Relaxed structures: Fm-3m Al(111) on P21212 Pd7Se4(010)

21 cells of Al(111) on 4 of Pd7Se4(010), with [10-1] along [101]; the film is strained by +4.2% and −0.9% in the plane and −1.0% along its normal. The learned potential PET-MAD placed the film on the substrate, for up to three pairs of terminations. DFT then relaxed up to 6 Å on each side of the interface, with the rest of the substrate held and the rest of the film rigid, and the same atoms of each slab alone.

The interface (Al126Pd84Se48), relaxed in r2SCAN+rVV10:
258
Lattice="5.3149 6.9878 0 -15.9448 6.9878 0 0 0 40.96" pbc="T T F"
Se -4.242 2.273 6.745
Se 1.073 2.273 6.745
Se -9.557 9.261 6.745
Se -4.242 9.261 6.745
Pd -7.952 4.08 7.092
Pd -2.638 4.08 7.092
Pd 2.677 4.08 7.092
Pd -7.952 11.068 7.092
Se -11.602 5.826 7.349
Se -6.287 5.826 7.349
Se -0.972 5.826 7.349
Se 4.343 5.826 7.349
Pd -13.288 7.596 7.484
Pd -7.973 7.596 7.484
Pd -2.658 7.596 7.484
Pd 2.657 7.596 7.484
Pd -0.751 2.535 8.306
Pd -11.381 9.523 8.306
Pd -6.066 9.523 8.306
Pd -0.751 9.523 8.306
Pd -9.896 4.812 8.803
Pd -4.581 4.812 8.803
Pd 0.734 4.812 8.803
Pd -9.896 11.8 8.803
Se -7.937 3.479 9.611
Se -2.622 3.479 9.611
Se -13.252 10.467 9.611
Se -7.937 10.467 9.611
Se -14.224 6.947 9.664
Se -8.909 6.947 9.664
Se -3.594 6.947 9.664
Se 1.721 6.947 9.664
Pd -11.583 6.966 9.674
Pd -6.268 6.966 9.674
Pd -0.953 6.966 9.674
Pd 4.362 6.966 9.674
Pd -4.495 2.156 10.518
Pd 0.82 2.156 10.518
Pd -9.81 9.143 10.518
Pd -4.495 9.143 10.518
Pd -6.178 4.384 11.007
Pd -0.863 4.384 11.007
Pd -11.492 11.372 11.007
Pd -6.178 11.372 11.007
Se -0.977 1.223 11.91
Se -11.607 8.21 11.91
Se -6.292 8.21 11.91
Se -0.977 8.21 11.91
Pd -13.253 6.382 11.97
Pd -7.938 6.382 11.97
Pd -2.623 6.382 11.97
Pd 2.692 6.382 11.97
Pd -2.692 2.888 12.464
Se -9.652 4.716 12.525
Se -4.338 4.716 12.525
Se 0.977 4.716 12.525
Pd -13.322 9.876 12.464
Pd -8.007 9.876 12.464
Pd -2.692 9.876 12.464
Se -9.652 11.704 12.525
Pd -15.083 7.872 13.426
Pd -9.768 7.872 13.426
Pd -4.454 7.872 13.426
Pd 0.861 7.872 13.426
Pd -11.422 5.668 13.939
Pd -6.107 5.668 13.939
Pd -0.792 5.668 13.939
Pd -11.422 12.655 13.939
Se -7.065 3.494 14.792
Pd -4.376 3.494 14.792
Se -1.75 3.494 14.792
Pd 0.939 3.494 14.792
Se -13.29 6.988 14.792
Se -7.975 6.988 14.792
Se -2.66 6.988 14.792
Se 2.655 6.988 14.792
Se -12.38 10.482 14.792
Pd -9.691 10.482 14.792
Se -7.065 10.482 14.792
Pd -4.376 10.482 14.792
Pd -0.792 1.32 15.645
Pd -11.422 8.308 15.645
Pd -6.107 8.308 15.645
Pd -0.792 8.308 15.645
Pd -4.438 6.094 16.126
Pd 0.828 6.083 16.131
Pd -9.758 13.045 16.112
Pd -9.759 6.101 16.16
Se -4.32 2.262 17.042
Se 0.923 2.277 17.058
Pd -7.953 4.043 17.103
Pd 2.582 4.049 17.105
Pd -2.653 4.075 17.115
Se -9.675 9.246 17.128
Se -4.441 9.342 17.115
Pd -7.997 11.053 17.099
Pd -13.258 7.621 17.535
Pd 2.708 7.576 17.526
Se -11.638 5.76 17.637
Se -6.304 5.774 17.575
Se -1.034 5.831 17.644
Pd -2.652 7.713 17.609
Se -11.611 12.634 17.568
Pd -7.876 7.633 17.677
Pd -11.582 9.568 18.612
Pd -0.77 9.646 18.63
Pd -0.857 2.662 18.666
Pd -6.252 9.727 18.764
Pd 0.72 4.888 19.043
Pd -9.77 4.968 18.97
Pd -4.515 4.956 18.979
Pd -9.855 11.641 19.058
Se -14.39 6.921 19.594
Se 1.846 6.983 19.799
Pd 4.354 7.003 19.773
Se -3.751 7.193 19.766
Se 2.497 3.446 19.946
Se -2.768 3.529 19.919
Se -7.904 3.638 19.88
Se -8.836 7.073 19.971
Se -8.031 10.521 20.259
Pd -6.18 7.32 20.811
Pd -4.581 2.012 20.945
Pd -12.493 7.879 20.963
Pd -10.098 9.116 20.956
Pd -4.6 9.612 21.011
Pd 0.679 1.897 21.094
Pd -11.411 5.224 21.084
Pd -5.938 4.52 21.212
Pd -1.596 7.133 21.166
Pd -11.58 11.599 21.247
Pd -0.78 4.358 21.277
Al 4.63 7.185 22.233
Al -7.957 6.503 22.412
Al -10.758 7.056 22.615
Al -3.367 8.38 22.723
Al -2.464 5.617 22.829
Al 0.275 5.893 22.793
Al 2.028 7.894 22.799
Al -6.22 8.892 22.777
Al -11.883 9.628 22.786
Al -4.575 11.315 22.813
Al -1.489 2.807 22.915
Al -4.29 3.597 22.87
Al -5.196 6.22 22.855
Al -13.869 7.386 22.874
Al 1.177 3.248 22.989
Al 2.902 5.294 23.026
Al -0.686 8.462 22.958
Al -8.908 9.256 23.012
Al -7.389 11.615 22.961
Al -10.011 11.905 23.025
Al -7.252 3.917 23.069
Al -6.767 5.65 25.148
Al -9.562 5.974 25.078
Al -12.355 6.322 25.139
Al 3.381 6.978 25.139
Al -4.978 7.92 25.09
Al -10.593 8.589 25.121
Al -13.367 8.97 25.118
Al -6.037 10.602 25.143
Al -0.196 2.302 25.212
Al -3.007 2.603 25.164
Al -5.785 2.987 25.213
Al -1.206 4.959 25.172
Al -3.99 5.259 25.178
Al 0.563 7.303 25.158
Al -2.227 7.597 25.174
Al -7.752 8.22 25.157
Al -3.308 10.235 25.196
Al -8.833 10.91 25.239
Al -11.608 11.258 25.211
Al -9.859 13.624 25.169
Al 1.538 4.66 25.252
Al -1.718 1.597 27.441
Al 0.054 3.926 27.441
Al -2.73 4.259 27.441
Al -5.514 4.591 27.441
Al -8.298 4.924 27.441
Al -11.082 5.257 27.441
Al 1.825 6.255 27.441
Al -0.959 6.588 27.441
Al -3.743 6.921 27.441
Al -6.527 7.253 27.441
Al -9.311 7.586 27.441
Al -12.095 7.919 27.441
Al -14.879 8.252 27.441
Al 0.813 8.917 27.441
Al -1.971 9.25 27.441
Al -4.755 9.583 27.441
Al -7.539 9.915 27.441
Al -10.323 10.248 27.441
Al -13.107 10.581 27.441
Al -8.551 12.578 27.441
Al -11.335 12.91 27.441
Al -0.452 0.599 29.714
Al 1.319 2.928 29.714
Al -1.465 3.26 29.714
Al -4.249 3.593 29.714
Al -7.033 3.926 29.714
Al 3.091 5.257 29.714
Al 0.307 5.59 29.714
Al -2.477 5.922 29.714
Al -5.261 6.255 29.714
Al -8.045 6.588 29.714
Al -10.829 6.921 29.714
Al -13.613 7.253 29.714
Al 2.078 7.919 29.714
Al -0.706 8.252 29.714
Al -3.49 8.585 29.714
Al -6.274 8.917 29.714
Al -9.057 9.25 29.714
Al -11.842 9.583 29.714
Al -4.502 11.246 29.714
Al -7.286 11.579 29.714
Al -10.07 11.912 29.714
Al -0.189 2.236 31.98
Al -2.973 2.569 31.98
Al -5.757 2.901 31.98
Al 1.583 4.565 31.98
Al -1.201 4.898 31.98
Al -3.985 5.231 31.98
Al -6.769 5.564 31.98
Al -9.553 5.896 31.98
Al -12.337 6.229 31.98
Al 3.354 6.895 31.98
Al 0.57 7.227 31.98
Al -2.214 7.56 31.98
Al -4.998 7.893 31.98
Al -7.782 8.226 31.98
Al -10.566 8.558 31.98
Al -13.35 8.891 31.98
Al -3.226 10.222 31.98
Al -6.01 10.555 31.98
Al -8.794 10.888 31.98
Al -11.578 11.22 31.98
Al -9.806 13.55 31.98
Al -1.704 1.555 34.277
Al 0.068 3.884 34.277
Al -2.716 4.217 34.277
Al -5.5 4.55 34.277
Al -8.284 4.883 34.277
Al -11.068 5.215 34.277
Al 1.84 6.214 34.277
Al -0.944 6.546 34.277
Al -3.728 6.879 34.277
Al -6.512 7.212 34.277
Al -9.296 7.545 34.277
Al -12.08 7.877 34.277
Al -14.864 8.21 34.277
Al 0.827 8.876 34.277
Al -1.957 9.209 34.277
Al -4.741 9.541 34.277
Al -7.525 9.874 34.277
Al -10.309 10.207 34.277
Al -13.093 10.539 34.277
Al -8.537 12.536 34.277
Al -11.321 12.869 34.277

The strained slab of Fm-3m Al(111) alone (Al126), relaxed in r2SCAN+rVV10:
126
Lattice="5.3149 6.9878 0 -15.9448 6.9878 0 0 0 25.6" pbc="T T F"
Al -0.466 0.672 7.104
Al 1.302 3.002 7.104
Al -1.483 3.331 7.103
Al -4.268 3.665 7.103
Al -7.051 3.998 7.102
Al -9.835 4.328 7.103
Al 3.075 5.328 7.103
Al 0.289 5.662 7.104
Al -2.494 5.993 7.103
Al -5.278 6.328 7.102
Al -8.062 6.659 7.1
Al -10.848 6.992 7.102
Al -13.627 7.327 7.104
Al 2.063 7.991 7.103
Al -0.722 8.324 7.103
Al -3.507 8.655 7.103
Al -6.293 8.99 7.103
Al -9.076 9.32 7.103
Al -11.859 9.654 7.103
Al -7.304 11.653 7.103
Al -10.087 11.983 7.103
Al -0.214 2.314 9.398
Al -2.998 2.647 9.398
Al -5.783 2.98 9.398
Al 1.557 4.644 9.399
Al -1.227 4.976 9.398
Al -4.011 5.309 9.398
Al -6.795 5.642 9.399
Al -9.579 5.974 9.399
Al -12.363 6.308 9.399
Al -15.146 6.64 9.399
Al 3.329 6.972 9.4
Al 0.546 7.306 9.399
Al -2.239 7.638 9.398
Al -5.023 7.971 9.399
Al -7.807 8.304 9.399
Al -10.591 8.636 9.399
Al -13.374 8.97 9.399
Al -3.252 10.3 9.398
Al -6.036 10.634 9.399
Al -8.82 10.966 9.399
Al -11.604 11.298 9.399
Al -1.722 1.622 11.664
Al 0.05 3.951 11.664
Al -2.734 4.284 11.664
Al -5.518 4.617 11.664
Al -8.302 4.95 11.664
Al -11.086 5.282 11.664
Al 1.822 6.281 11.664
Al -0.963 6.613 11.664
Al -3.747 6.946 11.664
Al -6.531 7.279 11.664
Al -9.315 7.612 11.664
Al -12.098 7.944 11.664
Al -14.883 8.277 11.664
Al 0.809 8.943 11.664
Al -1.975 9.275 11.664
Al -4.759 9.608 11.664
Al -7.543 9.941 11.664
Al -10.327 10.274 11.664
Al -13.111 10.606 11.664
Al -8.555 12.603 11.664
Al -11.339 12.936 11.664
Al -0.456 0.624 13.937
Al 1.315 2.953 13.937
Al -1.469 3.286 13.937
Al -4.253 3.619 13.937
Al -7.037 3.951 13.937
Al 3.087 5.282 13.937
Al 0.303 5.615 13.937
Al -2.481 5.948 13.937
Al -5.265 6.281 13.937
Al -8.049 6.613 13.937
Al -10.833 6.946 13.937
Al -13.617 7.279 13.937
Al 2.075 7.944 13.937
Al -0.709 8.277 13.937
Al -3.493 8.61 13.937
Al -6.277 8.943 13.937
Al -9.061 9.275 13.937
Al -11.845 9.608 13.937
Al -4.506 11.272 13.937
Al -7.29 11.605 13.937
Al -10.074 11.937 13.937
Al -0.193 2.261 16.203
Al -2.977 2.594 16.203
Al -5.761 2.927 16.203
Al 1.579 4.591 16.203
Al -1.205 4.923 16.203
Al -3.989 5.256 16.203
Al -6.773 5.589 16.203
Al -9.557 5.922 16.203
Al -12.341 6.255 16.203
Al 3.35 6.92 16.203
Al 0.567 7.253 16.203
Al -2.217 7.586 16.203
Al -5.002 7.918 16.203
Al -7.786 8.251 16.203
Al -10.569 8.584 16.203
Al -13.354 8.917 16.203
Al -3.23 10.248 16.203
Al -6.014 10.58 16.203
Al -8.798 10.913 16.203
Al -11.582 11.246 16.203
Al -9.81 13.575 16.203
Al -1.707 1.581 18.5
Al 0.064 3.91 18.5
Al -2.72 4.243 18.5
Al -5.504 4.575 18.5
Al -8.288 4.908 18.5
Al -11.072 5.241 18.5
Al 1.836 6.239 18.5
Al -0.948 6.572 18.5
Al -3.732 6.905 18.5
Al -6.516 7.237 18.5
Al -9.3 7.57 18.5
Al -12.084 7.903 18.5
Al -14.868 8.236 18.5
Al 0.823 8.901 18.5
Al -1.961 9.234 18.5
Al -4.744 9.567 18.5
Al -7.529 9.899 18.5
Al -10.313 10.232 18.5
Al -13.097 10.565 18.5
Al -8.541 12.561 18.5
Al -11.325 12.894 18.5

The interface (Al126Pd84Se48), relaxed in r2SCAN+rVV10:
258
Lattice="5.3149 6.9878 0 -15.9448 6.9878 0 0 0 40.96" pbc="T T F"
Pd 0.593 1.115 6.668
Pd -10.037 8.103 6.668
Pd -4.722 8.103 6.668
Pd 0.593 8.103 6.668
Pd -11.416 5.773 7.119
Pd -6.101 5.773 7.119
Pd -0.786 5.773 7.119
Pd -11.416 12.761 7.119
Se -13.387 7.109 7.49
Se -8.072 7.109 7.49
Se -2.757 7.109 7.49
Se 2.558 7.109 7.49
Se -7.178 3.689 7.744
Se -1.863 3.689 7.744
Se -12.492 10.677 7.744
Se -7.177 10.677 7.744
Pd -4.556 3.623 7.941
Pd 0.759 3.623 7.941
Pd -9.871 10.611 7.941
Pd -4.556 10.61 7.941
Pd -1.075 1.47 8.693
Pd -11.704 8.457 8.693
Pd -6.389 8.457 8.693
Pd -1.075 8.457 8.693
Pd -9.697 6.243 9.096
Pd -4.382 6.243 9.096
Pd 0.932 6.243 9.096
Pd -9.697 13.231 9.096
Se -4.375 2.231 10.037
Se 0.94 2.231 10.037
Se -9.689 9.219 10.037
Se -4.375 9.219 10.037
Pd -7.97 4.105 10.084
Pd -2.655 4.105 10.084
Pd 2.66 4.105 10.084
Pd -7.97 11.093 10.084
Se -11.56 5.811 10.63
Se -6.245 5.811 10.63
Se -0.93 5.811 10.63
Se 4.385 5.811 10.63
Pd -13.278 7.606 10.69
Pd -7.964 7.606 10.69
Pd -2.649 7.606 10.69
Pd 2.666 7.606 10.69
Pd -0.851 2.591 11.578
Pd -11.48 9.578 11.578
Pd -6.166 9.578 11.578
Pd -0.851 9.578 11.578
Pd -9.838 4.814 12.059
Pd -4.523 4.814 12.059
Pd 0.792 4.814 12.059
Pd -9.838 11.802 12.059
Se -7.97 3.494 12.912
Se -2.655 3.494 12.912
Se -14.195 6.988 12.912
Pd -11.569 6.988 12.912
Se -8.88 6.988 12.912
Pd -6.254 6.988 12.912
Se -3.565 6.988 12.912
Pd -0.939 6.988 12.912
Se 1.75 6.988 12.912
Pd 4.376 6.988 12.912
Se -13.284 10.482 12.912
Se -7.969 10.482 12.912
Pd -4.523 2.174 13.765
Pd 0.792 2.174 13.765
Pd -9.838 9.162 13.765
Pd -4.523 9.162 13.765
Pd -6.176 4.378 14.278
Pd -0.861 4.378 14.278
Pd -11.491 11.366 14.278
Pd -6.176 11.366 14.278
Se -0.977 1.223 15.179
Pd -13.253 6.382 15.24
Pd -7.938 6.382 15.24
Pd -2.623 6.382 15.24
Pd 2.692 6.382 15.24
Se -11.607 8.21 15.179
Se -6.292 8.21 15.179
Se -0.977 8.21 15.179
Pd -2.692 2.888 15.733
Pd -13.322 9.876 15.733
Pd -8.007 9.876 15.733
Pd -2.692 9.876 15.733
Se -9.652 4.716 15.794
Se -4.338 4.716 15.794
Se 0.977 4.716 15.794
Se -9.652 11.704 15.794
Pd 0.828 7.849 16.732
Pd -15.085 7.862 16.705
Pd -9.755 7.878 16.68
Pd -4.45 7.893 16.668
Pd -6.121 5.645 17.154
Pd -0.808 5.614 17.188
Pd -11.399 5.701 17.226
Pd -11.415 12.621 17.229
Se -7.012 3.436 18.012
Se -1.771 3.411 17.98
Se 2.628 6.927 18.035
Se -13.264 7.033 18.048
Se -7.952 6.994 18.016
Se -2.625 7.038 17.961
Se -7.097 10.519 18.02
Pd 0.892 3.448 18.077
Pd -4.34 3.487 18.104
Se -12.409 10.441 18.066
Pd -9.669 10.515 18.127
Pd -4.359 10.526 18.051
Pd -0.863 1.263 18.925
Pd -11.384 8.318 18.893
Pd -6.142 8.376 18.867
Pd -0.844 8.287 19.055
Pd -4.485 6.219 19.235
Pd 0.837 5.996 19.371
Pd -9.65 6.052 19.444
Pd -9.639 13.043 19.434
Se -4.34 2.273 20.385
Se 0.716 2.357 20.432
Pd -7.932 3.908 20.446
Se -9.677 9.207 20.419
Se -4.57 9.445 20.389
Pd 2.521 4.019 20.598
Pd -7.946 10.931 20.642
Se -1.184 5.759 20.686
Se -6.21 5.583 20.773
Se -11.574 12.606 20.772
Se -11.587 5.73 20.867
Pd 2.607 7.4 20.998
Pd -7.809 7.596 20.988
Pd -2.873 7.671 21.024
Pd -13.248 7.874 21.005
Pd -3.476 4.561 21.135
Al 2.083 5.495 22.734
Al 0.322 3.216 22.836
Al -5.178 3.891 22.843
Al -7.234 9.312 22.772
Al -12.811 9.823 22.771
Al -8.052 4.254 22.921
Al 1.113 8.175 22.906
Al -1.605 8.658 22.899
Al -4.449 8.853 22.89
Al -10.104 9.542 22.896
Al -5.442 11.528 22.94
Al -8.338 11.849 22.937
Al -1.394 0.954 23.009
Al -2.366 3.567 23.032
Al -0.594 5.891 23.015
Al -3.504 6.242 22.995
Al -6.292 6.692 22.997
Al -9.078 6.89 22.971
Al -11.8 7.248 22.994
Al -14.635 7.487 22.977
Al -10.999 12.155 23.068
Al 1.631 2.231 25.125
Al 3.352 4.547 25.144
Al -3.937 2.859 25.176
Al -6.73 3.238 25.186
Al 0.626 4.864 25.202
Al -2.163 5.243 25.205
Al -4.976 5.523 25.183
Al -7.741 5.895 25.189
Al -10.54 6.189 25.211
Al -13.303 6.546 25.205
Al 5.148 6.871 25.238
Al 2.376 7.189 25.204
Al -0.397 7.547 25.202
Al -3.171 7.904 25.215
Al -5.968 8.244 25.21
Al -8.74 8.576 25.154
Al -11.556 8.9 25.22
Al -4.177 10.521 25.205
Al -6.987 10.873 25.159
Al -1.149 2.568 25.259
Al -9.763 11.182 25.251
Al 0.117 1.535 27.471
Al -2.667 1.867 27.471
Al 1.889 3.864 27.471
Al -0.896 4.197 27.471
Al -3.679 4.529 27.471
Al -6.463 4.862 27.471
Al -9.248 5.195 27.471
Al -12.032 5.528 27.471
Al 3.66 6.193 27.471
Al 0.876 6.526 27.471
Al -1.908 6.859 27.471
Al -4.692 7.191 27.471
Al -7.476 7.524 27.471
Al -10.26 7.857 27.471
Al -13.044 8.19 27.471
Al -0.136 9.188 27.471
Al -2.92 9.521 27.471
Al -5.704 9.853 27.471
Al -8.488 10.186 27.471
Al -11.272 10.519 27.471
Al -9.501 12.848 27.471
Al -1.402 0.869 29.744
Al 0.37 3.198 29.744
Al -2.414 3.531 29.744
Al -5.198 3.864 29.744
Al -7.982 4.197 29.744
Al 2.142 5.528 29.744
Al -0.642 5.86 29.744
Al -3.426 6.193 29.744
Al -6.21 6.526 29.744
Al -8.995 6.859 29.744
Al -11.778 7.191 29.744
Al -14.562 7.524 29.744
Al 1.129 8.19 29.744
Al -1.655 8.523 29.744
Al -4.439 8.855 29.744
Al -7.223 9.188 29.744
Al -10.007 9.521 29.744
Al -12.791 9.854 29.744
Al -5.451 11.517 29.744
Al -8.235 11.85 29.744
Al -11.019 12.183 29.744
Al 1.646 2.174 32.01
Al -1.138 2.507 32.01
Al -3.922 2.84 32.01
Al -6.706 3.172 32.01
Al 3.417 4.503 32.01
Al 0.633 4.836 32.01
Al -2.151 5.169 32.01
Al -4.935 5.502 32.01
Al -7.719 5.834 32.01
Al -10.503 6.167 32.01
Al -13.287 6.5 32.01
Al 5.189 6.832 32.01
Al 2.405 7.165 32.01
Al -0.379 7.498 32.01
Al -3.163 7.831 32.01
Al -5.947 8.163 32.01
Al -8.731 8.496 32.01
Al -11.515 8.829 32.01
Al -4.175 10.493 32.01
Al -6.959 10.826 32.01
Al -9.743 11.158 32.01
Al 0.131 1.493 34.307
Al -2.653 1.826 34.307
Al 1.903 3.822 34.307
Al -0.881 4.155 34.307
Al -3.665 4.488 34.307
Al -6.449 4.821 34.307
Al -9.233 5.153 34.307
Al -12.017 5.486 34.307
Al 3.675 6.152 34.307
Al 0.89 6.484 34.307
Al -1.894 6.817 34.307
Al -4.678 7.15 34.307
Al -7.462 7.483 34.307
Al -10.246 7.815 34.307
Al -13.03 8.148 34.307
Al -0.122 9.146 34.307
Al -2.906 9.479 34.307
Al -5.69 9.812 34.307
Al -8.474 10.145 34.307
Al -11.258 10.477 34.307
Al -9.486 12.807 34.307
